Relaxed point defects in AlSeBr7 (Pc)

Each is one defect in a periodic cell, named by the atoms that it adds and removes. Nearby atoms may have rearranged, and its site needn't be the most stable one. Unless it was free, the lattice is the bulk crystal's, which may come from another functional.

One interstitial H atom (Al8Br56HSe8, charge +1), loosely relaxed in r2SCAN+rVV10:
73
Lattice="-13.0363 0 0.0199 -6.5181 12.9033 0.0099 2.716 0 -14.3201" pbc="T T T"
Al -10.281 0.081 -14.29
Br -8.097 0.833 -14.289
Al -3.759 6.505 -14.302
Al -10.372 6.554 -14.272
Br -1.582 7.279 -14.289
Br -1.538 0.765 -14.234
Br -8.122 7.295 -14.207
Br -6.911 10.455 -12.58
Br -0.45 4.078 -12.492
Br -6.994 4.072 -12.406
Br -4.744 0.373 -12.295
Br 1.793 0.807 -12.322
Br -4.753 7.237 -12.331
Br -11.244 7.395 -12.296
Br -13.648 10.623 -12.349
Se -8.757 9.119 -12.167
Se -8.867 2.74 -11.926
Se -2.293 2.83 -11.876
Se -2.416 9.188 -11.941
H -10.583 11.889 -11.46
Br -10.097 4.087 -10.471
Br -3.536 4.172 -10.451
Br -7.874 7.762 -10.48
Br -3.688 10.481 -10.475
Br -10.029 10.606 -10.487
Br -7.868 1.267 -10.396
Br -14.426 7.723 -10.4
Br -1.309 1.344 -10.343
Br -12.678 5.511 -9.001
Br -6.143 5.542 -9.022
Br -6.222 11.951 -8.989
Br -12.731 11.972 -8.945
Br -11.768 2.247 -7.281
Br -5.245 2.281 -7.28
Br -11.71 8.716 -7.31
Br -5.239 8.718 -7.275
Al -11.597 6.418 -7.161
Br -9.42 5.65 -7.147
Br -2.914 5.667 -7.119
Al -5.096 6.425 -7.146
Br -15.99 12.085 -7.125
Br -9.464 12.129 -7.139
Al -18.164 12.86 -7.127
Al -11.645 12.894 -7.109
Br -1.877 2.375 -5.251
Br -8.426 2.312 -5.177
Br -12.616 5.678 -5.212
Br -6.118 5.655 -5.214
Br -14.927 8.82 -5.207
Br -8.379 8.823 -5.247
Br -12.631 12.131 -5.157
Br -6.129 12.111 -5.194
Se -10.257 3.713 -4.797
Se -3.729 3.73 -4.82
Se -16.788 10.172 -4.789
Se -10.227 10.176 -4.813
Br -11.491 8.833 -3.38
Br -11.545 2.427 -3.332
Br -4.959 2.41 -3.335
Br -9.265 5.19 -3.26
Br -2.758 5.213 -3.288
Br -4.997 8.841 -3.349
Br -9.266 11.65 -3.259
Br -15.834 11.646 -3.234
Br -1.049 1.013 -1.799
Br -7.588 7.423 -1.784
Br -14.069 7.463 -1.81
Br -7.574 0.985 -1.699
Br -12.985 10.552 -0.226
Br -6.588 4.208 -0.093
Br -13.211 4.273 -0.054
Br -6.629 10.689 -0.12
Al -12.886 12.834 -0.076

One interstitial H atom (Al8Br56HSe8, charge -1), loosely relaxed in r2SCAN+rVV10:
73
Lattice="-13.0363 0 0.0199 -6.5181 12.9033 0.0099 2.716 0 -14.3201" pbc="T T T"
Br -8.073 0.75 -14.253
Al -10.227 6.333 -14.266
Al -3.788 6.55 -14.255
Br -1.587 7.256 -14.284
Al -16.766 12.883 -14.274
Br -7.014 10.483 -12.623
Br 1.742 0.738 -12.382
Br -4.806 0.91 -12.41
Br -0.536 4.122 -12.402
Br -13.476 10.452 -12.416
Br -11.255 7.012 -12.323
Br -4.785 7.298 -12.307
Se -8.896 9.141 -12.303
Br -7.107 4.077 -12.231
Se -2.391 2.735 -12.024
Se -8.921 2.642 -11.904
Se -15.372 9.182 -11.938
Br -10.175 10.513 -10.853
Br -1.408 1.227 -10.52
Br -3.646 4.04 -10.52
Br -3.564 10.555 -10.532
Br -7.931 1.149 -10.368
Br -10.241 3.905 -10.449
Br -14.422 7.701 -10.377
H -8.987 9.389 -9.263
Br -5.905 5.559 -8.967
Br -6.134 11.966 -9.045
Br -12.625 5.457 -8.949
Br -12.749 11.882 -8.88
Br -7.922 8.501 -8.798
Br -5.185 2.194 -7.261
Br -4.698 8.716 -7.281
Br -11.795 2.248 -7.233
Br -11.723 8.645 -7.212
Al -18.157 12.856 -7.164
Br -9.384 5.551 -7.107
Al -11.555 6.357 -7.111
Al -4.815 6.422 -7.143
Br -9.44 11.989 -7.147
Br -15.958 12.143 -7.122
Al -11.603 12.797 -7.102
Br -2.68 5.548 -7.033
Br -8.284 2.403 -5.403
Br -5.948 5.79 -5.21
Br -6.135 12.059 -5.249
Br -1.919 2.218 -5.093
Br -12.517 5.608 -5.128
Br -8.391 8.697 -5.082
Br -12.532 12.123 -5.078
Br -14.765 8.968 -5.027
Se -10.148 3.707 -4.852
Se -16.701 10.267 -4.765
Se -3.689 3.714 -4.748
Se -10.209 10.106 -4.703
Br -11.319 2.34 -3.342
Br -5.088 2.53 -3.3
Br -9.129 5.168 -3.311
Br -4.886 8.95 -3.282
Br -15.85 11.884 -3.298
Br -2.653 5.174 -3.216
Br -11.482 8.828 -3.213
Br -9.202 11.607 -3.202
Br -7.716 1.338 -1.874
Br -0.992 0.878 -1.824
Br -7.527 7.44 -1.809
Br -14.026 7.343 -1.737
Br -13.579 10.894 -0.47
Al -6.668 0.199 -0.139
Br -4.433 0.783 -0.12
Br -13.106 4.043 -0.149
Br -6.656 4.263 -0.067
Br -6.502 10.595 -0.131
Br -10.741 6.983 -0.035

One interstitial H atom (Al8Br56HSe8, atomic moments summing to 0.7 μB), loosely relaxed in r2SCAN+rVV10:
73
Lattice="-13.0363 0 0.0199 -6.5181 12.9033 0.0099 2.716 0 -14.3201" pbc="T T T"
Al -10.277 0.028 -14.285
Br -8.099 0.787 -14.268
Al -3.773 6.509 -14.279
Br -1.581 7.24 -14.269
Al -10.264 6.509 -14.23
Br -8.074 7.268 -14.186
Br -7.048 10.578 -12.472
Br 1.75 0.778 -12.355
Br -4.809 0.859 -12.414
Br -0.506 4.073 -12.419
Br -7.069 4.106 -12.299
Br -11.25 7.317 -12.291
Br -4.787 7.254 -12.322
Br -13.612 10.569 -12.348
Se -8.998 9.379 -12.229
Se -2.368 2.736 -11.973
Se -8.909 2.719 -11.909
Se -2.407 9.179 -11.95
Br -10.234 10.717 -10.764
Br -10.206 4.025 -10.47
Br -3.637 4.047 -10.505
Br -3.702 10.493 -10.513
Br -7.943 1.236 -10.365
Br -1.41 1.236 -10.444
Br -14.466 7.717 -10.374
Br -8.027 8.127 -9.323
H -8.953 9.24 -9.19
Br -12.641 5.466 -8.964
Br -5.945 5.469 -8.972
Br -6.153 11.907 -8.979
Br -12.73 11.925 -8.914
Br -11.723 2.214 -7.27
Br -5.16 2.203 -7.251
Br -11.669 8.647 -7.279
Br -4.969 8.682 -7.233
Br -9.412 12.017 -7.179
Br -9.386 5.531 -7.091
Br -2.738 5.609 -7.055
Al -11.551 6.35 -7.127
Al -4.91 6.381 -7.128
Br -15.927 12.07 -7.119
Al -18.108 12.826 -7.132
Al -11.586 12.812 -7.115
Br -8.298 2.355 -5.334
Br -8.318 8.741 -5.25
Br -1.834 2.266 -5.164
Br -12.53 5.62 -5.155
Br -5.982 5.672 -5.193
Br -6.073 12.069 -5.2
Br -14.819 8.835 -5.121
Br -12.525 12.074 -5.124
Se -10.156 3.674 -4.814
Se -3.646 3.691 -4.769
Se -10.157 10.112 -4.793
Se -16.698 10.181 -4.762
Br -11.347 2.328 -3.316
Br -4.978 2.429 -3.323
Br -9.146 5.155 -3.291
Br -11.401 8.791 -3.319
Br -4.908 8.87 -3.301
Br -9.165 11.596 -3.265
Br -15.78 11.734 -3.26
Br -2.656 5.154 -3.223
Br -7.629 1.168 -1.873
Br -1.025 0.94 -1.816
Br -14.003 7.413 -1.77
Br -7.541 7.414 -1.808
Br -13.344 10.777 -0.362
Al -6.575 0.145 -0.09
Br -6.618 4.219 -0.083
Br -6.596 10.634 -0.11
Br -4.355 0.76 -0.045
Br -13.117 4.217 -0.048

One interstitial Zn atom (Al8Br56Se8Zn, charge +2), loosely relaxed in r2SCAN+rVV10:
73
Lattice="-13.0363 0 0.0199 -6.5181 12.9033 0.0099 2.716 0 -14.3201" pbc="T T T"
Al -10.231 0.036 -14.295
Al -3.722 0.139 -14.282
Br -8.08 0.866 -14.278
Al -10.196 6.608 -14.259
Br -1.558 0.947 -14.197
Al -3.609 6.491 -14.227
Br -7.956 7.42 -14.243
Br -13.241 10.429 -12.649
Br -6.752 10.561 -12.559
Br -0.603 4.178 -12.351
Br 1.768 0.742 -12.35
Br -4.743 0.917 -12.329
Br -7.154 4.211 -12.34
Br -4.592 7.276 -12.304
Br -10.999 7.372 -12.228
Se -8.56 9.161 -12.157
Se -2.556 2.929 -12.107
Se -8.964 2.769 -11.957
Se -15.116 9.207 -12.01
Br -10.284 4.034 -10.501
Br -3.778 4.146 -10.547
Br -14.163 7.699 -10.481
Br -7.645 7.797 -10.492
Br -16.1 10.634 -10.462
Br -9.948 10.672 -10.54
Br -7.941 1.325 -10.433
Br -1.367 1.527 -10.28
Zn -8.541 12.253 -9.39
Br -6.268 5.534 -8.985
Br -6.232 11.572 -9.011
Br -12.681 11.973 -9.023
Br -12.768 5.432 -8.929
Br -12.064 2.077 -7.381
Br -5.378 2.359 -7.299
Br -11.721 8.656 -7.27
Br -5.201 8.675 -7.253
Br -16.101 12.041 -7.262
Al -5.275 0.086 -7.186
Br -9.5 5.53 -7.118
Br -2.99 5.577 -7.14
Al -11.652 6.356 -7.114
Al -5.147 6.385 -7.137
Br -9.451 12.395 -7.128
Al -5.241 12.741 -7.124
Br -14.883 8.758 -5.274
Br -8.592 2.182 -5.246
Br -12.674 5.646 -5.152
Br -6.219 5.659 -5.212
Br -6.202 11.952 -5.197
Br -12.603 12.138 -5.209
Br -1.979 2.42 -5.12
Br -8.459 8.568 -5.052
Se -10.376 3.618 -4.793
Se -16.736 10.071 -4.779
Se -3.83 3.787 -4.741
Se -10.225 10.038 -4.71
Br -11.686 2.311 -3.37
Br -5.125 2.455 -3.32
Br -4.918 8.739 -3.336
Br -11.655 8.843 -3.321
Br -15.773 11.573 -3.26
Br -9.346 5.026 -3.236
Br -2.894 5.265 -3.197
Br -9.245 11.524 -3.183
Br -1.073 0.925 -1.787
Br -7.548 0.974 -1.794
Br -7.452 7.185 -1.777
Br -13.974 7.588 -1.732
Br -13.063 4.34 -0.143
Br -6.46 10.64 -0.14
Br -12.991 10.74 -0.056
Br -6.525 4.13 0.003
Br -4.138 7.18 -0.022

One interstitial Zn atom (Al8Br56Se8Zn), loosely relaxed in r2SCAN+rVV10:
73
Lattice="-13.0363 0 0.0199 -6.5181 12.9033 0.0099 2.716 0 -14.3201" pbc="T T T"
Br -7.923 0.985 -14.295
Br -8.203 7.307 -14.254
Zn -8.455 9.57 -13.419
Br -6.498 10.768 -13.206
Br -4.642 0.71 -12.364
Br -11.082 0.819 -12.417
Br -7.002 4.23 -12.354
Br -0.511 4.28 -12.371
Br -11.402 7.153 -12.383
Br -4.785 7.252 -12.343
Br -13.543 10.575 -12.25
Se -8.833 2.803 -11.99
Se -2.278 2.807 -11.982
Se -2.383 9.21 -11.972
Se -8.467 9.701 -10.928
Br -3.684 10.522 -10.555
Br -1.241 1.293 -10.516
Br -3.625 4.004 -10.492
Br -10.152 4.074 -10.536
Br -7.84 1.342 -10.435
Br -14.511 7.718 -10.376
Br -10.6 10.365 -10.282
Br -8.192 7.547 -10.092
Br -6.03 5.283 -8.954
Br -12.676 5.482 -8.953
Br -6.188 11.936 -9.041
Br -12.946 11.977 -8.816
Br -5.203 8.612 -7.371
Br -11.768 2.23 -7.314
Br -5.219 2.204 -7.225
Al -5.024 6.324 -7.164
Br -11.819 8.657 -7.172
Al -5.162 12.845 -7.179
Br -9.41 5.636 -7.133
Br -2.825 5.62 -7.095
Al -11.605 6.36 -7.111
Br -16.029 12.064 -7.114
Br -9.5 12.053 -7.136
Al -11.68 12.816 -7.073
Br -8.314 2.331 -5.329
Br -8.391 8.785 -5.282
Br -14.897 8.865 -5.312
Br -6.187 12.063 -5.253
Br -1.855 2.291 -5.208
Br -6.049 5.621 -5.201
Br -12.555 5.567 -5.146
Br -12.61 12.08 -5.076
Se -16.807 10.135 -4.862
Se -10.174 3.66 -4.847
Se -3.684 3.695 -4.815
Se -10.222 10.155 -4.805
Br -11.419 2.3 -3.413
Br -4.96 2.405 -3.352
Br -4.956 8.753 -3.424
Br -9.191 5.127 -3.29
Br -2.714 5.175 -3.272
Br -11.456 8.794 -3.347
Br -15.875 11.626 -3.303
Br -9.22 11.591 -3.243
Br -7.536 0.946 -1.871
Br -0.885 0.92 -1.869
Br -7.622 7.431 -1.815
Br -14.104 7.466 -1.845
Br -12.995 4.2 -0.27
Br -6.014 10.705 -0.34
Br -13.057 10.671 -0.245
Al -6.386 0.144 -0.052
Br -4.235 0.897 -0.121
Br -6.608 4.226 -0.136
Al -12.762 0.071 -0.037
Al -13.15 6.468 0.004
Al -6.517 6.522 0.004
Br -4.339 7.282 -0.032

One interstitial Zn atom (Al8Br56Se8Zn, charge +1, atomic moments summing to 0.7 μB), loosely relaxed in r2SCAN+rVV10:
73
Lattice="-13.0363 0 0.0199 -6.5181 12.9033 0.0099 2.716 0 -14.3201" pbc="T T T"
Br -1.511 0.872 -14.279
Br -10.31 10.731 -14.255
Al -10.16 0.006 -14.249
Al -3.698 0.142 -14.228
Br -7.993 0.794 -14.202
Br -8.003 7.423 -14.178
Al -10.214 6.574 -14.137
Br -13.222 10.31 -12.627
Br -0.419 4.134 -12.519
Br -6.8 10.548 -12.474
Br -4.667 7.304 -12.387
Br 1.828 0.743 -12.327
Br -4.671 0.922 -12.272
Br -7.031 4.155 -12.293
Br -11.002 7.276 -12.08
Se -2.314 2.851 -12.035
Se -15.159 9.143 -12.025
Se -8.595 9.146 -12.022
Se -8.852 2.735 -11.901
Br -3.504 4.211 -10.557
Br -1.363 1.4 -10.458
Br -14.248 7.59 -10.515
Br -7.845 1.264 -10.388
Br -10.162 3.989 -10.431
Br -7.593 7.755 -10.41
Br -16.053 10.596 -10.429
Br -9.829 10.601 -10.31
Br -12.749 5.329 -8.961
Br -6.128 5.588 -8.989
Br -6.343 11.756 -9.02
Br -12.651 11.938 -8.953
Zn -8.46 10.723 -8.236
Br -4.718 8.709 -7.458
Br -12.009 2.132 -7.347
Br -5.386 2.401 -7.291
Br -16.084 12.08 -7.322
Al -4.974 6.445 -7.163
Br -11.974 8.541 -7.207
Al -5.307 0.127 -7.125
Br -9.523 5.53 -7.082
Br -2.868 5.507 -7.071
Al -11.715 6.242 -7.099
Al -5.213 12.79 -7.147
Br -9.474 12.596 -7
Br -8.207 8.953 -6.74
Br -6.127 5.792 -5.265
Br -8.54 2.076 -5.192
Br -6.198 12.012 -5.233
Br -12.752 12.26 -5.175
Br -12.681 5.468 -5.135
Br -14.909 8.793 -5.022
Br -2.001 2.419 -4.935
Se -10.305 3.544 -4.767
Se -10.303 9.764 -4.785
Se -3.848 3.828 -4.676
Se -16.791 10.129 -4.733
Br -5.145 8.827 -3.418
Br -11.612 2.262 -3.307
Br -5.203 2.537 -3.28
Br -9.253 4.998 -3.261
Br -11.679 8.621 -3.33
Br -9.035 10.96 -3.27
Br -15.902 11.618 -3.155
Br -2.926 5.322 -3.127
Br -7.563 7.356 -1.872
Br -0.951 0.806 -1.797
Br -7.541 0.953 -1.747
Br -14.075 7.536 -1.556
Br -6.599 4.209 -0.101
Br -12.987 4.302 -0.073
Br -4.259 7.237 -0.074
Br -6.447 10.604 -0.06
Al -6.447 6.506 -0.026

One interstitial Cl atom (Al8Br56ClSe8, charge -1), loosely relaxed in r2SCAN+rVV10:
73
Lattice="-13.0363 0 0.0199 -6.5181 12.9033 0.0099 2.716 0 -14.3201" pbc="T T T"
Al -10.176 0.06 -14.279
Al -3.729 0.093 -14.274
Br -8.017 0.869 -14.262
Al -3.592 6.461 -14.271
Br -1.421 7.237 -14.31
Br -1.532 0.8 -14.215
Br -6.644 10.393 -12.941
Br -0.487 4.12 -12.369
Br -13.331 10.512 -12.381
Br -4.733 0.828 -12.31
Br 1.862 0.751 -12.319
Br -7.058 4.168 -12.345
Br -4.487 7.19 -12.267
Br -11.029 7.304 -12.32
Se -8.542 9.226 -12.219
Se -8.897 2.772 -11.928
Se -2.335 2.758 -11.925
Se -15.157 9.146 -11.878
Br -7.506 7.787 -10.704
Br -9.531 10.718 -10.721
Br -10.195 4.082 -10.484
Br -3.592 4.066 -10.453
Br -7.892 1.284 -10.401
Br -1.323 1.268 -10.408
Br -14.124 7.631 -10.379
Br -3.33 10.458 -10.392
Br -6.255 11.921 -9.065
Br -6.089 5.551 -8.998
Br -12.847 11.936 -9.014
Br -12.625 5.488 -8.867
Cl -10.032 7.931 -8.578
Br -5.154 2.217 -7.373
Br -11.834 2.273 -7.342
Al -11.242 6.657 -7.34
Br -5.345 8.731 -7.231
Br -9.6 11.903 -7.236
Al -11.717 12.823 -7.213
Al -5.276 12.887 -7.197
Br -2.85 5.757 -7.136
Al -5.053 6.451 -7.13
Br -16.149 12.093 -7.124
Br -9.281 5.188 -7.024
Br -12.522 8.731 -6.77
Br -12.209 5.721 -5.266
Br -15.037 9.039 -5.309
Br -6.407 12.222 -5.292
Br -8.454 2.108 -5.155
Br -1.906 2.184 -5.19
Br -6.019 5.62 -5.191
Br -12.734 12.219 -5.207
Br -8.847 8.566 -5.058
Se -10.234 3.686 -4.867
Se -3.669 3.681 -4.844
Se -10.562 10.151 -4.758
Se -16.998 10.212 -4.71
Br -2.617 5.161 -3.351
Br -11.558 2.424 -3.31
Br -4.995 2.466 -3.346
Br -9.185 5.053 -3.256
Br -5.183 8.825 -3.309
Br -11.889 9.004 -3.216
Br -9.444 11.594 -3.248
Br -16.045 11.666 -3.139
Br -1.057 0.874 -1.759
Br -7.495 0.998 -1.787
Br -14.104 7.434 -1.769
Br -7.484 7.366 -1.709
Br -10.735 7.135 -0.169
Br -13.189 4.196 -0.11
Br -6.498 4.174 -0.103
Br -13.102 10.7 -0.108
Br -6.358 10.658 -0.09
Al -12.94 6.479 0

One interstitial Cl atom (Al8Br56ClSe8, charge +1), loosely relaxed in r2SCAN+rVV10:
73
Lattice="-13.0363 0 0.0199 -6.5181 12.9033 0.0099 2.716 0 -14.3201" pbc="T T T"
Al -10.075 0.068 -14.283
Al -3.482 0.164 -14.308
Br -7.893 0.841 -14.297
Br -1.459 7.411 -14.297
Br -1.291 0.875 -14.224
Al -10.103 6.501 -14.21
Al -3.613 6.58 -14.238
Br -7.953 7.341 -14.197
Br -6.842 4.14 -12.386
Br -0.318 4.209 -12.366
Br -11.069 0.825 -12.331
Br -4.514 0.763 -12.329
Br -11.147 7.221 -12.265
Br -4.623 7.353 -12.298
Br -13.469 10.677 -12.284
Br -7.052 10.66 -12.268
Se -8.689 2.775 -11.943
Se -2.153 2.837 -11.936
Se -8.837 9.205 -11.853
Se -15.291 9.254 -11.918
Br -9.941 4.091 -10.476
Br -3.413 4.147 -10.47
Br -3.548 10.549 -10.479
Br -7.703 1.293 -10.411
Br -1.194 1.362 -10.388
Br -7.828 7.727 -10.352
Br -14.314 7.775 -10.378
Br -10.155 10.49 -10.416
Br -6.031 5.543 -9.008
Br -6.17 11.879 -8.96
Br -12.596 5.476 -8.946
Br -12.701 11.912 -8.884
Br -11.662 2.199 -7.256
Br -5.112 2.244 -7.26
Br -5.211 8.656 -7.284
Br -11.808 8.677 -7.175
Br -9.341 5.668 -7.14
Br -2.759 5.784 -7.106
Al -4.983 6.283 -7.111
Al -11.541 6.385 -7.109
Al -18.127 12.822 -7.146
Al -11.609 12.856 -7.078
Br -15.997 11.932 -7.014
Br -9.453 12.025 -7.047
Br -8.321 2.247 -5.168
Br -1.751 2.286 -5.216
Br -6.051 5.565 -5.214
Br -6.168 12.055 -5.214
Br -12.483 5.585 -5.141
Br -8.585 8.676 -5.096
Se -4.076 9.871 -5.063
Br -12.651 12.159 -5.11
Br -15.034 8.873 -4.993
Se -10.128 3.685 -4.786
Se -3.561 3.663 -4.755
Se -10.357 10.159 -4.722
Br -5.277 8.646 -3.489
Br -11.462 2.398 -3.338
Br -4.888 2.393 -3.315
Br -11.675 8.866 -3.273
Br -9.14 5.125 -3.229
Br -2.596 5.127 -3.202
Br -9.324 11.582 -3.168
Br -16.725 11.808 -3.188
Br -0.832 0.928 -1.839
Br -7.221 1.201 -1.772
Br -15.058 10.948 -1.793
Br -13.958 7.399 -1.695
Br -7.521 7.42 -1.722
Br -12.905 4.216 -0.079
Br -6.44 10.674 -0.096
Cl -12.788 10.888 -0.12
Br -6.404 4.292 -0.037

One interstitial Cl atom (Al8Br56ClSe8, charge +3), loosely relaxed in r2SCAN+rVV10:
73
Lattice="-13.0363 0 0.0199 -6.5181 12.9033 0.0099 2.716 0 -14.3201" pbc="T T T"
Br -1.756 0.891 -14.311
Al -4.248 6.31 -14.253
Al -10.005 6.421 -14.251
Br -7.822 7.087 -14.013
Br -13.262 7.107 -13.602
Br 1.436 0.613 -12.665
Br -5.007 0.627 -12.441
Cl -10.931 7.219 -12.384
Br -7.049 10.819 -12.316
Br -7.237 3.838 -12.248
Br -1.021 4.204 -12.217
Br -4.481 7.213 -12.186
Br -13.595 11.06 -12.228
Se -9.191 2.669 -11.855
Se -8.731 9.307 -11.868
Se -2.657 2.596 -11.799
Se -15.207 9.444 -11.802
Br -10.437 4.114 -10.528
Br -10.149 10.54 -10.479
Br -3.728 10.592 -10.541
Br -4.032 3.799 -10.351
Br -1.518 1.174 -10.333
Br -7.714 7.92 -10.289
Br -8.458 1.186 -10.213
Br -14.146 8.211 -10.138
Br -6.028 11.983 -8.998
Br -6.117 5.463 -8.858
Br -12.447 12.019 -8.897
Br -12.424 5.966 -8.838
Br -5.018 8.666 -7.356
Br -11.545 2.3 -7.307
Al -11.406 0.009 -7.195
Br -2.71 5.567 -7.194
Br -15.747 12.13 -7.203
Br -4.976 2.245 -7.055
Br -9.087 5.794 -7.087
Al -4.869 6.377 -7.123
Br -11.346 8.917 -7.092
Br -9.199 12.031 -7.008
Al -11.445 12.88 -7.038
Al -11.247 6.435 -6.947
Br -8.031 2.466 -5.446
Br -8.061 8.899 -5.381
Br -5.882 12.135 -5.253
Br -1.514 2.448 -5.224
Br -14.783 8.724 -5.201
Se -10.016 10.103 -5.201
Br -5.775 5.686 -5.092
Br -12.288 11.977 -5.073
Br -12.295 5.949 -5.001
Se -9.935 3.637 -4.85
Se -16.567 10.217 -4.918
Se -3.39 3.784 -4.74
Br -4.863 9.014 -3.446
Br -15.569 11.697 -3.384
Br -11 2.234 -3.346
Br -9.014 5.149 -3.323
Br -2.344 5.303 -3.302
Br -4.511 2.483 -3.15
Br -10.971 9.08 -3.103
Br -9.368 11.16 -2.522
Br -1.318 0.218 -2.157
Br -7.614 0.934 -1.909
Br -13.551 7.434 -1.828
Br -7.76 7.427 -1.791
Br -4.759 6.899 -0.851
Br -11.146 0.814 -0.34
Br -6.488 10.36 -0.106
Br -13.069 10.59 -0.148
Al -6.599 12.629 -0.069
Al -13.115 12.886 -0.056
Br -7.205 4.062 -0.013
Br -13.152 4.172 -0.033

One interstitial Cl atom (Al8Br56ClSe8, atomic moments summing to 0.7 μB), loosely relaxed in r2SCAN+rVV10:
73
Lattice="-13.0363 0 0.0199 -6.5181 12.9033 0.0099 2.716 0 -14.3201" pbc="T T T"
Al -3.418 0.033 -14.265
Al -10.172 6.533 -14.264
Br -7.988 7.286 -14.261
Br -1.449 7.362 -14.284
Al -10.1 0.104 -14.222
Br -7.923 0.905 -14.2
Al -3.611 6.542 -14.241
Br -1.249 0.811 -14.141
Br -6.846 4.105 -12.507
Br -4.52 0.715 -12.34
Br -0.374 4.161 -12.303
Br -11.188 7.289 -12.319
Br -4.579 7.269 -12.257
Br -11.074 0.838 -12.247
Br -6.866 10.461 -12.246
Br -13.447 10.654 -12.239
Se -8.698 2.785 -11.952
Se -2.198 2.752 -11.91
Se -8.753 9.128 -11.889
Se -15.271 9.234 -11.871
Br -3.516 4.019 -10.463
Br -7.682 1.334 -10.401
Br -1.22 1.284 -10.359
Br -9.873 4.143 -10.448
Br -7.826 7.532 -10.449
Br -14.279 7.742 -10.352
Br -9.965 10.439 -10.381
Br -3.511 10.524 -10.417
Br -6.275 5.214 -9.06
Br -12.64 5.52 -8.901
Br -12.633 11.946 -8.917
Br -6.106 11.945 -8.926
Br -5.636 8.531 -7.559
Br -2.999 5.788 -7.253
Al -5.251 6.281 -7.281
Br -5.151 2.244 -7.245
Br -11.659 2.284 -7.235
Br -11.688 8.738 -7.196
Br -9.382 5.694 -7.082
Al -11.564 6.44 -7.08
Br -9.401 12.09 -7.052
Al -18.08 12.897 -7.089
Al -11.579 12.857 -7.077
Br -15.917 12.1 -7.025
Br -1.774 2.411 -5.271
Br -6.144 5.518 -5.279
Br -14.769 8.854 -5.331
Br -6.114 12.144 -5.192
Br -8.401 2.304 -5.055
Br -12.563 5.698 -5.124
Br -8.403 8.822 -5.09
Se -16.837 9.821 -5.139
Br -12.616 12.137 -5.125
Se -3.648 3.737 -4.838
Se -10.191 3.767 -4.714
Se -10.235 10.214 -4.697
Br -4.888 8.536 -3.583
Br -4.881 2.413 -3.34
Br -11.542 2.508 -3.273
Br -2.697 5.232 -3.303
Br -11.542 8.914 -3.256
Br -9.187 5.225 -3.171
Br -9.258 11.688 -3.155
Br -16.893 11.997 -2.941
Br -7.119 1.01 -1.78
Br -0.859 1.001 -1.764
Br -13.967 7.461 -1.764
Br -7.479 7.427 -1.714
Br -15.367 10.826 -1.633
Br -13.036 4.245 -0.07
Br -6.414 4.248 -0.064
Br -6.434 10.716 -0.056
Cl -12.675 10.783 -0.007

One interstitial Cl atom (Al8Br56ClSe8, charge +2, atomic moments summing to 0.8 μB), loosely relaxed in r2SCAN+rVV10:
73
Lattice="-13.0363 0 0.0199 -6.5181 12.9033 0.0099 2.716 0 -14.3201" pbc="T T T"
Al -10.089 0.057 -14.272
Al -3.458 0.154 -14.263
Br -7.903 0.836 -14.289
Br -1.464 7.396 -14.303
Br -1.281 0.888 -14.248
Al -10.125 6.508 -14.205
Al -3.618 6.568 -14.249
Br -7.984 7.357 -14.214
Br -6.849 4.144 -12.375
Br -0.306 4.217 -12.351
Br -11.095 0.821 -12.329
Br -4.511 0.76 -12.316
Br -11.169 7.201 -12.254
Br -4.636 7.322 -12.308
Br -13.475 10.66 -12.28
Br -7.09 10.679 -12.295
Se -8.695 2.789 -11.929
Se -2.13 2.849 -11.888
Se -15.303 9.245 -11.913
Se -8.849 9.203 -11.841
Br -3.421 4.148 -10.459
Br -3.561 10.547 -10.483
Br -7.715 1.294 -10.401
Br -1.177 1.358 -10.36
Br -9.924 4.093 -10.435
Br -14.327 7.776 -10.362
Br -10.164 10.475 -10.398
Br -7.797 7.759 -10.344
Br -6.026 5.542 -9.012
Br -12.587 5.479 -8.949
Br -12.708 11.948 -8.892
Br -6.178 11.873 -8.947
Br -5.096 2.257 -7.266
Br -5.153 8.647 -7.294
Br -11.668 2.199 -7.245
Br -9.356 5.675 -7.154
Br -11.821 8.692 -7.187
Br -2.742 5.749 -7.095
Al -4.967 6.273 -7.119
Al -11.555 6.404 -7.097
Br -9.448 12.027 -7.051
Al -18.13 12.818 -7.133
Al -11.598 12.869 -7.077
Br -15.998 11.94 -6.993
Br -8.33 2.223 -5.164
Br -1.722 2.311 -5.228
Br -6.046 5.545 -5.23
Br -6.176 12.039 -5.208
Br -12.49 5.594 -5.136
Br -8.589 8.675 -5.115
Se -4.072 9.843 -5.069
Br -12.661 12.168 -5.123
Br -15.012 8.902 -4.949
Se -10.131 3.666 -4.781
Se -3.542 3.677 -4.783
Se -10.364 10.152 -4.739
Br -5.273 8.613 -3.503
Br -11.461 2.391 -3.331
Br -4.829 2.374 -3.332
Br -11.696 8.868 -3.294
Br -9.137 5.109 -3.233
Br -2.595 5.151 -3.226
Br -9.338 11.563 -3.174
Br -16.772 11.816 -3.191
Br -0.826 0.918 -1.843
Br -15.019 11.033 -1.819
Br -7.202 1.203 -1.747
Br -14.006 7.427 -1.678
Br -7.51 7.402 -1.748
Cl -12.776 10.893 -0.178
Br -12.923 4.223 -0.102
Br -6.374 4.27 -0.051
Br -6.432 10.666 -0.106
